Relaxed structures from a DFT study of the reaction Ir(acac)3* → Ir(acac)2* + acac* on Ir(111) precovered with 3.7 NH per nm²

They can include metastable forms and reference structures, such as a clean host or a free molecule. Learned potentials proposed many of the starting structures, and made any amorphous part.

A slab (H6Ir150N6), relaxed in rev-vdW-DF2 with the first 100 atoms held:
162
Lattice="13.643 0 0 -6.8215 11.8152 0 0 0 32.5" pbc="T T F"
Ir 1.364 0.788 6
Ir 4.093 0.788 6
Ir 6.821 0.788 6
Ir 9.55 0.788 6
Ir 12.279 0.788 6
Ir 0 3.151 6
Ir 2.729 3.151 6
Ir 5.457 3.151 6
Ir 8.186 3.151 6
Ir 10.914 3.151 6
Ir -1.364 5.514 6
Ir 1.364 5.514 6
Ir 4.093 5.514 6
Ir 6.822 5.514 6
Ir 9.55 5.514 6
Ir -2.729 7.877 6
Ir 0 7.877 6
Ir 2.729 7.877 6
Ir 5.457 7.877 6
Ir 8.186 7.877 6
Ir -4.093 10.24 6
Ir -1.364 10.24 6
Ir 1.364 10.24 6
Ir 4.093 10.24 6
Ir 6.822 10.24 6
Ir 0 0 8.228
Ir 2.729 0 8.228
Ir 5.457 0 8.228
Ir 8.186 0 8.228
Ir 10.914 0 8.228
Ir -1.364 2.363 8.228
Ir 1.364 2.363 8.228
Ir 4.093 2.363 8.228
Ir 6.822 2.363 8.228
Ir 9.55 2.363 8.228
Ir -2.729 4.726 8.228
Ir 0 4.726 8.228
Ir 2.729 4.726 8.228
Ir 5.457 4.726 8.228
Ir 8.186 4.726 8.228
Ir -4.093 7.089 8.228
Ir -1.364 7.089 8.228
Ir 1.364 7.089 8.228
Ir 4.093 7.089 8.228
Ir 6.821 7.089 8.228
Ir -5.457 9.452 8.228
Ir -2.729 9.452 8.228
Ir 0 9.452 8.228
Ir 2.729 9.452 8.228
Ir 5.457 9.452 8.228
Ir 0 1.575 10.456
Ir 2.729 1.575 10.456
Ir 5.457 1.575 10.456
Ir 8.186 1.575 10.456
Ir 10.914 1.575 10.456
Ir -1.364 3.938 10.456
Ir 1.364 3.938 10.456
Ir 4.093 3.938 10.456
Ir 6.822 3.938 10.456
Ir 9.55 3.938 10.456
Ir -2.729 6.301 10.456
Ir 0 6.301 10.456
Ir 2.729 6.301 10.456
Ir 5.457 6.301 10.456
Ir 8.186 6.301 10.456
Ir -4.093 8.665 10.456
Ir -1.364 8.665 10.456
Ir 1.364 8.665 10.456
Ir 4.093 8.665 10.456
Ir 6.821 8.665 10.456
Ir -5.457 11.027 10.456
Ir -2.729 11.027 10.456
Ir 0 11.027 10.456
Ir 2.729 11.027 10.456
Ir 5.457 11.027 10.456
Ir 1.364 0.788 12.684
Ir 4.093 0.788 12.684
Ir 6.821 0.788 12.684
Ir 9.55 0.788 12.684
Ir 12.279 0.788 12.684
Ir 0 3.151 12.684
Ir 2.729 3.151 12.684
Ir 5.457 3.151 12.684
Ir 8.186 3.151 12.684
Ir 10.914 3.151 12.684
Ir -1.364 5.514 12.684
Ir 1.364 5.514 12.684
Ir 4.093 5.514 12.684
Ir 6.822 5.514 12.684
Ir 9.55 5.514 12.684
Ir -2.729 7.877 12.684
Ir 0 7.877 12.684
Ir 2.729 7.877 12.684
Ir 5.457 7.877 12.684
Ir 8.186 7.877 12.684
Ir -4.093 10.24 12.684
Ir -1.364 10.24 12.684
Ir 1.364 10.24 12.684
Ir 4.093 10.24 12.684
Ir 6.822 10.24 12.684
Ir -0.001 0.001 14.867
Ir 10.915 0.001 14.876
Ir 1.358 2.362 14.911
Ir 4.093 2.356 14.877
Ir 6.831 2.367 14.895
Ir 9.552 2.367 14.91
Ir 12.281 2.356 14.924
Ir -2.727 4.734 14.926
Ir -0.006 4.724 14.871
Ir 2.72 4.724 14.901
Ir 5.467 4.723 14.894
Ir 8.191 4.726 14.867
Ir -1.36 7.094 14.918
Ir 1.358 7.079 14.904
Ir 4.092 7.093 14.879
Ir 6.828 7.085 14.893
Ir 9.548 7.084 14.9
Ir -0.012 9.445 14.911
Ir -5.454 9.454 14.912
Ir -2.731 9.453 14.89
Ir 2.731 9.459 14.904
Ir 5.463 9.473 14.927
Ir -4.094 11.809 14.915
Ir -1.365 11.808 14.894
Ir 1.361 11.806 14.905
Ir 8.138 1.546 17.056
Ir 0.032 1.576 17.138
Ir 2.776 1.592 17.063
Ir 5.46 1.627 17.077
Ir 4.098 3.944 17.076
Ir -2.727 6.311 17.125
Ir 0.051 6.314 17.15
Ir 2.764 6.315 17.071
Ir 5.421 6.311 17.065
Ir 1.396 8.63 17.083
Ir 4.098 8.62 17.078
Ir 6.833 8.614 17.071
Ir -5.397 10.989 17.14
Ir 2.684 10.991 17.137
Ir 10.888 1.629 17.174
Ir -1.4 3.91 17.161
Ir 1.43 3.901 17.167
Ir 6.769 3.913 17.167
Ir 9.595 3.917 17.176
Ir 8.141 6.299 17.151
Ir -4.147 8.658 17.181
Ir 0.035 11.043 17.151
Ir -2.745 11.086 17.174
Ir -1.305 8.637 17.3
Ir 5.457 10.947 17.27
N 0.107 0.006 18.392
N 10.819 0.027 18.384
N 0.02 4.706 18.361
N 8.175 4.7 18.371
N -2.801 7.836 18.43
N -1.349 10.343 18.416
H 0.15 0.021 19.416
H 10.778 0.035 19.408
H 0.028 4.702 19.385
H 8.163 4.7 19.396
H -1.335 10.38 19.439
H -2.827 7.815 19.454
